Relaxed structures from a DFT study of one added water molecule (whole or as two hydroxyls) in amorphous Ga-Zn oxide (Ga:Zn = 1:1)

They can include metastable forms and reference structures, such as a clean host or a free molecule. Learned potentials proposed many of the starting structures, and made any amorphous part.

A periodic cell (Ga36H2O91Zn36), relaxed in r2SCAN:
165
Lattice="12.6926 0 0 0 12.6926 0 0 0 12.6926" pbc="T T T"
O 4.28 9.361 0.049
Zn 10.684 2.741 0.126
O 10.996 7.863 0.119
O 5.589 3.069 0.212
O 7.659 12.658 0.316
O 1.995 3.456 0.406
O 11.633 4.767 0.379
Ga 7.356 6.814 0.357
O 4.275 12.606 0.383
O 8.708 2.958 0.693
Ga 2.516 9.201 0.744
Zn 7.31 10.69 0.73
Ga 1.196 1.858 0.799
O 8.868 5.842 0.766
O 9.316 10.46 1.081
Ga 8.186 1.317 1.41
O 12.165 2.298 1.369
O 2.228 10.967 1.377
O 11.981 11.771 1.489
O 4.011 5.421 1.557
O 6.117 7.297 1.614
Ga 5.126 8.819 1.564
O 0.621 8.886 1.616
Ga 3.338 12.378 1.931
Ga 5.782 3.044 2.088
Zn 2.825 4.069 2.111
Ga 10.186 11.725 2.058
O 2.097 1.057 2.211
Zn 12.173 4.254 2.225
Zn 8.703 4.478 2.239
O 3.412 8.354 2.229
O 6.049 10.268 2.194
Ga 0.609 10.677 2.182
O 9.701 0.776 2.293
O 6.686 4.604 2.318
O 6.725 1.558 2.489
Ga 5.402 5.915 2.631
Ga 12.546 7.884 2.949
Zn 11.115 1.9 3.014
O 10.422 3.769 3.141
O 4.286 3.048 3.176
O 1.263 3.87 3.216
O 12.389 6.006 3.192
O 10.828 8.187 3.403
O 4.178 12.154 3.595
O 8.609 5.967 3.716
Zn 5.994 0.365 3.826
Zn 1.613 2.006 3.858
Ga 2.832 7.912 3.908
O 7.907 8.94 3.903
Ga 6.726 10.28 3.939
O 10.327 11.41 3.916
Zn 10.478 6.378 4.001
O 0.711 10.868 3.964
O 7.591 11.923 3.992
O 5.438 6.835 4.191
O 12.485 1.342 4.344
H 8.297 5.197 4.33
Ga 1.144 5.418 4.326
Zn 9.738 9.393 4.27
O 2.866 6.107 4.351
O 1.004 7.942 4.363
Zn 7.297 7.255 4.509
Zn 12.094 12.046 4.548
O 8.104 3.852 4.922
Ga 4.432 2.804 4.996
O 3.117 9.331 5.024
Zn 9.997 3.819 5.066
Ga 3.857 11.005 5.066
Ga 8.958 11.889 5.218
O 5.731 1.547 5.364
Zn 1.177 9.643 5.421
O 5.645 10.597 5.441
O 2.739 2.179 5.505
Zn 4.37 6.223 5.669
H 7.712 3.728 5.792
O 0.663 4.612 5.869
O 10.505 5.75 5.879
O 4.652 4.315 6.04
O 9.301 10.231 5.974
Ga 12.234 1.575 6.221
O 10.824 2.675 6.287
O 7.665 6.941 6.386
O 2.719 11.619 6.418
O 11.9 12.449 6.422
O 8.551 0.341 6.603
Zn 1.886 3.569 6.848
Zn 2.449 0.804 6.92
Ga 6.659 1.464 6.939
O 12.63 9.589 6.892
Zn 12.025 5.361 7.02
Ga 9.265 6.444 7.045
O 4.663 7.28 7.243
Zn 6.059 10.735 7.354
Zn 9.63 1.821 7.489
O 0.844 1.966 7.463
O 7.895 2.725 7.527
Ga 9.388 9.656 7.69
Ga 12.226 11.236 7.736
Zn 6.485 7.096 7.838
Ga 4.669 4.099 7.864
O 0.461 6.613 8.035
O 9.86 7.923 8.039
O 6.228 12.666 7.996
O 5.327 2.398 8.094
Ga 0.503 8.391 8.198
Ga 2.854 11.064 8.335
O 2.939 4.054 8.391
O 8.914 5.253 8.425
O 4.54 10.162 8.35
O 7.742 10.255 8.392
Zn 8.241 12.161 8.395
Ga 3.927 8.407 8.477
O 2.216 9.107 8.496
O 10.569 10.873 8.513
O 3.273 0.249 8.63
Ga 7.497 4.063 8.724
O 11.519 4.439 8.715
O 5.975 5.11 8.692
O 10.96 1.282 8.815
O 0.962 11.433 8.902
Ga 4.908 0.929 9.132
Zn 12.361 2.654 9.1
Zn 0.215 5.532 9.614
O 7.17 7.624 9.617
Zn 9.154 7.412 9.843
Ga 9.986 4.435 9.876
O 12.578 8.872 9.892
O 8.587 0.282 10.086
O 4.18 7.578 10.087
Ga 2.732 3.618 10.223
Zn 11.053 10.142 10.235
O 0.893 3.642 10.312
Zn 5.68 6.416 10.333
Zn 7.335 9.441 10.327
O 8.192 3.66 10.352
Ga 10.142 1.231 10.45
Ga 1.245 10.186 10.521
Zn 2.312 0.364 10.606
O 3.448 1.98 10.633
O 2.865 11.166 10.616
O 5.761 0.776 10.727
O 10.169 6.054 10.779
O 9.446 9.271 10.764
O 10.674 2.994 10.887
O 3.552 5.059 11.018
Zn 2.653 6.909 10.97
Ga 7.23 12.547 11.245
O 0.83 6.279 11.292
O 6.539 10.812 11.428
O 12.398 10.847 11.458
Zn 12.642 7.984 11.785
O 1.763 8.762 11.798
Zn 4.485 11.032 11.797
O 6.432 5.623 11.946
O 10.656 0.604 12.089
O 1.003 0.7 12.061
Zn 7.418 3.82 12.107
Zn 4.657 1.553 12.167
Zn 0.674 4.508 12.152
Ga 12.187 12.382 12.386
Zn 4.633 4.808 12.547
Ga 10.462 6.083 12.597
O 7.788 8.525 12.613
Ga 9.56 9.031 12.622

A periodic cell (Ga36H2O91Zn36), relaxed in HSE06:
165
Lattice="12.6926 0 0 0 12.6926 0 0 0 12.6926" pbc="T T T"
Zn 10.682 2.739 0.12
O 10.994 7.859 0.113
O 4.278 9.371 0.057
O 5.591 3.064 0.216
O 7.657 12.664 0.314
O 1.98 3.45 0.417
O 11.634 4.773 0.379
Ga 7.359 6.808 0.366
O 4.262 12.611 0.39
O 8.704 2.954 0.693
Ga 2.518 9.21 0.746
Zn 7.314 10.69 0.73
Ga 1.187 1.854 0.807
O 8.872 5.842 0.771
O 9.32 10.457 1.078
Ga 8.183 1.318 1.409
O 12.16 2.298 1.368
O 2.226 10.963 1.399
O 11.974 11.76 1.476
O 4.018 5.408 1.56
O 6.109 7.293 1.605
Ga 5.123 8.814 1.56
O 0.616 8.886 1.62
Ga 3.332 12.381 1.937
Ga 10.185 11.726 2.049
Ga 5.786 3.047 2.089
Zn 2.828 4.058 2.11
O 2.096 1.061 2.214
Zn 12.171 4.26 2.225
Zn 8.706 4.478 2.244
O 3.41 8.346 2.217
O 6.056 10.25 2.194
Ga 0.6 10.674 2.177
O 9.698 0.772 2.281
O 6.687 4.603 2.318
O 6.726 1.563 2.487
Ga 5.404 5.911 2.627
Ga 12.543 7.885 2.947
Zn 11.11 1.899 3.009
O 10.429 3.768 3.145
O 4.296 3.049 3.179
O 1.264 3.877 3.221
O 12.395 6.011 3.194
O 10.836 8.192 3.421
O 4.18 12.151 3.592
O 8.62 5.96 3.726
Zn 5.994 0.379 3.831
Zn 1.601 2.009 3.861
Ga 2.824 7.918 3.893
O 7.895 8.945 3.923
Ga 6.714 10.278 3.941
O 10.307 11.421 3.909
Zn 10.487 6.388 4.015
O 0.673 10.855 3.956
O 7.573 11.918 4.01
O 5.447 6.815 4.188
O 12.479 1.334 4.346
H 8.31 5.201 4.339
Ga 1.149 5.425 4.322
O 2.863 6.123 4.347
Zn 9.726 9.406 4.253
O 1.005 7.939 4.35
Zn 7.301 7.247 4.512
Zn 12.074 12.045 4.55
O 8.114 3.859 4.94
Ga 4.426 2.808 4.997
O 3.109 9.341 4.994
Zn 10.005 3.831 5.068
Ga 3.855 11.005 5.062
Ga 8.943 11.884 5.221
O 5.727 1.56 5.369
Zn 1.17 9.636 5.403
O 5.635 10.588 5.439
O 2.741 2.173 5.504
Zn 4.369 6.223 5.665
H 7.739 3.703 5.807
O 0.685 4.641 5.876
O 10.511 5.758 5.89
O 4.625 4.312 6.05
O 9.316 10.239 5.974
Ga 12.233 1.564 6.22
O 10.825 2.659 6.268
O 7.676 6.944 6.388
O 2.733 11.616 6.422
O 11.925 12.441 6.427
O 8.547 0.339 6.602
Zn 1.892 3.566 6.841
Zn 2.446 0.798 6.925
Ga 6.647 1.473 6.943
O 12.649 9.578 6.896
Zn 12.04 5.38 7.022
Ga 9.267 6.445 7.05
O 4.663 7.288 7.242
Zn 6.048 10.74 7.354
Zn 9.623 1.824 7.467
O 0.84 1.971 7.452
O 7.884 2.729 7.52
Ga 9.393 9.662 7.684
Ga 12.24 11.22 7.731
Zn 6.486 7.091 7.827
Ga 4.669 4.095 7.869
O 0.468 6.622 8.048
O 9.85 7.929 8.036
O 6.222 12.673 7.988
O 5.329 2.399 8.106
Ga 0.521 8.394 8.207
Ga 2.858 11.061 8.337
O 2.944 4.043 8.396
O 8.915 5.251 8.421
O 4.539 10.158 8.357
O 7.75 10.264 8.382
Zn 8.223 12.171 8.395
Ga 3.933 8.404 8.484
O 2.228 9.104 8.502
O 10.587 10.858 8.506
O 3.277 0.244 8.63
Ga 7.499 4.066 8.717
O 11.513 4.451 8.718
O 5.977 5.105 8.685
O 10.942 1.3 8.812
O 0.971 11.42 8.896
Ga 4.905 0.926 9.131
Zn 12.349 2.666 9.088
Zn 0.219 5.53 9.615
O 7.172 7.631 9.607
Zn 9.157 7.419 9.842
Ga 9.98 4.44 9.876
O 12.592 8.874 9.895
O 8.575 0.292 10.087
O 4.182 7.564 10.083
Ga 2.728 3.613 10.223
Zn 11.06 10.134 10.228
O 0.893 3.642 10.309
O 8.185 3.666 10.343
Zn 5.702 6.427 10.331
Zn 7.352 9.451 10.316
Ga 10.132 1.239 10.443
Ga 1.249 10.187 10.524
Zn 2.312 0.362 10.619
O 3.443 1.978 10.634
O 2.862 11.168 10.62
O 5.748 0.749 10.725
O 10.15 6.05 10.787
O 9.452 9.272 10.771
O 10.656 2.997 10.884
O 3.537 5.045 11.033
Zn 2.661 6.899 10.98
Ga 7.228 12.546 11.249
O 0.831 6.28 11.292
O 6.552 10.811 11.432
O 12.402 10.853 11.448
Zn 12.652 7.984 11.787
O 1.768 8.769 11.808
Zn 4.486 11.039 11.804
O 6.436 5.627 11.949
O 10.664 0.605 12.068
O 0.999 0.697 12.074
Zn 7.42 3.82 12.103
Zn 0.677 4.509 12.149
Zn 4.659 1.552 12.162
Ga 12.185 12.38 12.378
Zn 4.642 4.806 12.546
Ga 10.46 6.082 12.598
O 7.802 8.509 12.618
Ga 9.562 9.026 12.625

A periodic cell (Ga36H2O91Zn36), relaxed in r2SCAN:
165
Lattice="12.6926 0 0 0 12.6926 0 0 0 12.6926" pbc="T T T"
O 10.976 7.865 0.144
O 4.284 9.382 0.077
Zn 10.667 2.759 0.15
O 5.582 3.075 0.238
Ga 7.336 6.815 0.338
O 7.639 12.679 0.337
O 1.994 3.458 0.418
O 11.62 4.771 0.393
O 4.264 12.619 0.415
O 8.697 2.974 0.718
O 8.833 5.814 0.719
Ga 1.19 1.862 0.81
Ga 2.521 9.21 0.768
Zn 7.292 10.723 0.765
O 9.293 10.459 1.103
Ga 8.176 1.336 1.433
O 12.159 2.291 1.369
O 2.216 10.973 1.402
O 11.96 11.771 1.505
O 3.998 5.422 1.563
O 6.109 7.282 1.609
Ga 5.135 8.817 1.582
O 0.632 8.882 1.621
Ga 3.32 12.387 1.957
Ga 5.76 3.035 2.111
Zn 2.808 4.08 2.13
Ga 10.167 11.718 2.085
O 2.077 1.063 2.232
Zn 12.156 4.26 2.246
O 6.067 10.247 2.237
Ga 0.59 10.676 2.188
O 9.688 0.77 2.298
Zn 8.701 4.548 2.291
O 3.421 8.356 2.25
O 6.657 4.583 2.421
O 6.72 1.561 2.526
Ga 5.381 5.918 2.645
Zn 11.122 1.866 3.022
Ga 12.568 7.894 2.964
O 10.433 3.711 3.131
O 4.253 3.028 3.187
O 1.245 3.9 3.235
O 12.355 6.027 3.194
O 10.879 8.291 3.441
O 4.162 12.151 3.617
O 8.686 5.878 3.739
Zn 5.981 0.345 3.842
Zn 1.598 2.033 3.87
Ga 2.868 7.899 3.933
O 10.31 11.44 3.949
Zn 10.431 6.491 3.972
O 7.914 8.903 3.987
Ga 6.729 10.238 3.992
O 0.667 10.816 3.977
O 7.572 11.901 4.022
O 5.463 6.855 4.195
Ga 1.134 5.472 4.335
Zn 9.73 9.426 4.322
O 12.492 1.327 4.358
O 2.896 6.089 4.36
O 1.03 7.881 4.385
Zn 7.389 7.122 4.452
Zn 12.096 12.036 4.577
H 7.893 4.611 4.738
Ga 4.411 2.805 5.008
Zn 10.11 3.994 5.011
O 3.1 9.333 5.043
O 8.106 3.705 5.062
Ga 3.843 11.006 5.09
Ga 8.939 11.918 5.244
O 5.705 1.542 5.377
Zn 1.16 9.604 5.434
O 2.718 2.2 5.529
O 5.628 10.593 5.472
Zn 4.411 6.231 5.678
O 0.644 4.651 5.873
O 10.525 5.802 5.899
H 7.838 3.569 5.999
O 4.688 4.316 6.044
O 9.292 10.273 6.019
Ga 12.183 1.592 6.221
O 10.745 2.665 6.203
O 7.627 6.824 6.382
O 2.704 11.631 6.435
O 11.877 12.46 6.443
O 8.502 0.369 6.628
Zn 1.851 3.588 6.849
Zn 2.411 0.817 6.932
O 12.618 9.59 6.91
Ga 6.607 1.459 6.966
Zn 12.039 5.425 7.045
Ga 9.251 6.452 7.058
O 4.657 7.295 7.258
Zn 6.043 10.742 7.381
Zn 9.59 1.862 7.472
O 0.798 1.989 7.459
O 7.84 2.779 7.489
Ga 9.374 9.686 7.729
Zn 6.483 7.112 7.841
Ga 12.216 11.243 7.751
Ga 4.653 4.105 7.868
O 9.82 7.939 8.046
O 6.19 12.673 8.031
O 5.301 2.402 8.122
O 0.479 6.633 8.078
Ga 0.499 8.411 8.231
Ga 2.837 11.075 8.349
O 2.921 4.058 8.389
O 8.913 5.246 8.435
O 4.524 10.176 8.376
O 7.725 10.274 8.428
Zn 8.201 12.183 8.42
Ga 3.918 8.419 8.494
O 2.209 9.125 8.509
O 10.569 10.883 8.549
O 3.233 0.265 8.646
Ga 7.475 4.087 8.748
O 11.517 4.459 8.717
O 5.949 5.117 8.712
O 10.909 1.338 8.804
O 0.945 11.441 8.924
Zn 12.347 2.673 9.102
Ga 4.862 0.949 9.172
Zn 0.197 5.544 9.649
O 7.156 7.629 9.626
Ga 9.983 4.443 9.881
Zn 9.144 7.425 9.861
O 12.576 8.881 9.925
O 8.558 0.317 10.099
O 4.163 7.59 10.104
Ga 2.719 3.627 10.225
O 0.882 3.647 10.327
Zn 5.653 6.416 10.335
Zn 11.053 10.152 10.269
O 8.185 3.652 10.359
Zn 7.32 9.438 10.367
Ga 10.119 1.26 10.455
Zn 2.288 0.375 10.616
O 3.445 1.99 10.638
Ga 1.241 10.196 10.553
O 2.856 11.18 10.64
O 5.729 0.761 10.756
O 10.175 6.067 10.777
O 9.443 9.278 10.781
O 10.668 3.014 10.906
O 3.54 5.065 11.022
Zn 2.638 6.917 10.989
O 0.818 6.287 11.326
Ga 7.215 12.559 11.267
O 6.534 10.822 11.461
O 12.396 10.85 11.495
Zn 12.641 7.997 11.831
O 1.767 8.768 11.821
Zn 4.477 11.053 11.819
O 6.408 5.616 11.943
O 10.641 0.608 12.081
O 0.993 0.705 12.073
Zn 7.435 3.842 12.131
Zn 4.642 1.564 12.193
Zn 0.665 4.508 12.174
Ga 12.17 12.396 12.404
Zn 4.615 4.8 12.555
Ga 10.45 6.083 12.6
O 7.77 8.524 12.601
Ga 9.541 9.035 12.639

A periodic cell (Ga36H2O91Zn36), relaxed in HSE06:
165
Lattice="12.6926 0 0 0 12.6926 0 0 0 12.6926" pbc="T T T"
Zn 10.665 2.759 0.145
O 10.976 7.862 0.136
O 4.278 9.39 0.085
O 5.581 3.068 0.24
O 7.638 12.683 0.337
O 1.978 3.452 0.429
O 11.621 4.778 0.394
Ga 7.34 6.809 0.35
O 4.251 12.621 0.421
O 8.693 2.968 0.715
O 8.842 5.825 0.739
Ga 1.181 1.858 0.818
Ga 2.519 9.218 0.771
Zn 7.296 10.721 0.765
O 9.296 10.456 1.101
Ga 8.173 1.337 1.431
O 12.153 2.292 1.37
O 2.212 10.969 1.423
O 11.954 11.761 1.492
O 4.003 5.411 1.566
O 6.099 7.281 1.601
Ga 5.128 8.813 1.579
O 0.623 8.882 1.629
Ga 3.313 12.388 1.962
Ga 5.764 3.039 2.109
Zn 2.811 4.068 2.128
Ga 10.166 11.721 2.074
O 2.077 1.066 2.234
Zn 12.155 4.266 2.246
O 3.415 8.349 2.239
O 6.07 10.23 2.236
Ga 0.58 10.672 2.187
O 9.685 0.767 2.288
Zn 8.701 4.553 2.298
O 6.657 4.586 2.403
O 6.721 1.567 2.523
Ga 5.383 5.915 2.639
Zn 11.114 1.871 3.017
Ga 12.555 7.891 2.963
O 10.439 3.717 3.14
O 4.265 3.033 3.191
O 1.247 3.902 3.238
O 12.362 6.028 3.2
O 10.874 8.28 3.454
O 4.163 12.149 3.614
Zn 5.979 0.359 3.846
O 8.682 5.866 3.765
Zn 1.586 2.032 3.874
Ga 2.848 7.907 3.917
O 10.289 11.448 3.939
Zn 10.431 6.487 3.992
O 7.9 8.908 4.003
Ga 6.715 10.237 3.992
O 0.634 10.814 3.97
O 7.553 11.896 4.039
O 5.467 6.829 4.193
Ga 1.136 5.47 4.333
Zn 9.716 9.435 4.301
O 12.482 1.322 4.361
O 2.884 6.109 4.358
O 1.021 7.89 4.372
Zn 7.384 7.123 4.464
Zn 12.072 12.037 4.576
H 7.966 4.645 4.715
Ga 4.405 2.809 5.009
Zn 10.119 3.981 5.024
O 3.091 9.343 5.013
O 8.115 3.727 5.054
Ga 3.841 11.006 5.086
Ga 8.924 11.911 5.247
O 5.705 1.558 5.381
Zn 1.15 9.605 5.416
O 2.72 2.19 5.527
O 5.617 10.583 5.469
Zn 4.4 6.231 5.674
O 0.667 4.671 5.881
O 10.528 5.798 5.912
H 7.832 3.602 5.981
O 9.307 10.278 6.015
O 4.655 4.313 6.055
Ga 12.189 1.578 6.224
O 10.761 2.653 6.204
O 7.643 6.835 6.39
O 2.719 11.627 6.439
O 11.903 12.45 6.449
O 8.502 0.367 6.625
Zn 1.861 3.582 6.845
Zn 2.413 0.809 6.937
O 12.637 9.581 6.916
Ga 6.604 1.472 6.966
Zn 12.054 5.435 7.048
Ga 9.257 6.452 7.066
O 4.655 7.3 7.257
Zn 6.034 10.748 7.381
Zn 9.585 1.864 7.455
O 0.799 1.99 7.454
O 7.835 2.788 7.476
Ga 9.379 9.689 7.721
Ga 12.229 11.227 7.748
Zn 6.481 7.106 7.832
Ga 4.655 4.101 7.876
O 9.815 7.944 8.045
O 6.19 12.683 8.02
O 5.311 2.405 8.136
O 0.485 6.64 8.087
Ga 0.517 8.412 8.238
O 2.928 4.045 8.396
O 8.914 5.245 8.434
O 4.525 10.171 8.382
O 7.734 10.282 8.415
Ga 2.843 11.071 8.353
Zn 8.19 12.191 8.421
Ga 3.924 8.415 8.501
O 2.221 9.121 8.518
O 10.585 10.869 8.539
O 3.244 0.259 8.646
Ga 7.479 4.088 8.739
O 11.512 4.47 8.725
O 5.953 5.112 8.706
O 10.893 1.352 8.805
O 0.955 11.428 8.918
Zn 12.335 2.684 9.093
Ga 4.865 0.945 9.168
Zn 0.206 5.541 9.648
O 7.158 7.636 9.618
Ga 9.977 4.448 9.884
Zn 9.146 7.432 9.86
O 12.588 8.882 9.926
O 8.549 0.322 10.103
O 4.167 7.575 10.1
Ga 2.717 3.622 10.227
O 0.882 3.647 10.324
O 8.178 3.655 10.349
Zn 5.677 6.427 10.334
Zn 11.059 10.145 10.26
Zn 7.337 9.449 10.356
Ga 10.11 1.265 10.451
Zn 2.291 0.371 10.628
O 3.439 1.987 10.639
Ga 1.245 10.196 10.554
O 2.854 11.18 10.642
O 5.719 0.737 10.752
O 10.15 6.061 10.79
O 9.448 9.28 10.788
O 10.651 3.016 10.904
O 3.526 5.052 11.038
Zn 2.648 6.908 11.001
O 0.82 6.287 11.325
Ga 7.214 12.558 11.272
O 6.546 10.82 11.464
O 12.4 10.856 11.482
Zn 12.649 7.995 11.829
O 1.769 8.775 11.83
Zn 4.478 11.056 11.826
O 6.415 5.619 11.948
O 10.65 0.608 12.063
O 0.99 0.701 12.086
Zn 7.431 3.834 12.124
Zn 4.643 1.559 12.186
Zn 0.667 4.51 12.171
Ga 12.169 12.393 12.396
Zn 4.626 4.8 12.555
Ga 10.449 6.084 12.604
O 7.784 8.507 12.605
Ga 9.543 9.03 12.642
